Relaxed structures from a DFT study of a free-standing 0.61 nm diameter [10-10] nanowire of Ru (P63/mmc); 10 atoms per repeat

They can include metastable forms, forms that only their symmetry keeps from distorting, and reference structures, such as a clean host or a free molecule. Many lattices were held, and may come from another functional.

A wire (10 Ru atoms), relaxed in PBEsol:
10
Lattice="4.6915 0 0 0 16.8 0 0 -8.4 14.5492" pbc="T F F"
Ru 1.646 4.2 6.25
Ru 1.63 1.756 6.254
Ru 3.895 2.863 6.303
Ru 3.895 5.537 6.303
Ru 1.63 6.644 6.254
Ru 0.797 2.863 8.246
Ru 0.797 5.537 8.246
Ru 3.062 1.756 8.296
Ru 3.045 4.2 8.299
Ru 3.062 6.644 8.296

A wire (10 Ru atoms), relaxed in r2SCAN:
10
Lattice="4.6915 0 0 0 16.8 0 0 -8.4 14.5492" pbc="T F F"
Ru 1.617 1.744 6.239
Ru 1.639 4.2 6.25
Ru 1.617 6.656 6.238
Ru 3.885 2.841 6.297
Ru 3.885 5.558 6.297
Ru 3.074 1.744 8.311
Ru 0.807 2.841 8.252
Ru 3.053 4.2 8.3
Ru 0.807 5.558 8.252
Ru 3.074 6.657 8.311

A wire (10 Ru atoms, net moment 6.5 μB), relaxed in r2SCAN:
10
Lattice="4.6915 0 0 0 16.8 0 0 -8.4 14.5492" pbc="T F F"
Ru 1.634 1.693 6.238
Ru 1.634 6.707 6.238
Ru 3.889 2.87 6.316
Ru 1.621 4.2 6.254
Ru 3.888 5.53 6.316
Ru 0.803 2.87 8.234
Ru 0.803 5.53 8.234
Ru 3.058 1.693 8.311
Ru 3.071 4.2 8.295
Ru 3.058 6.707 8.311
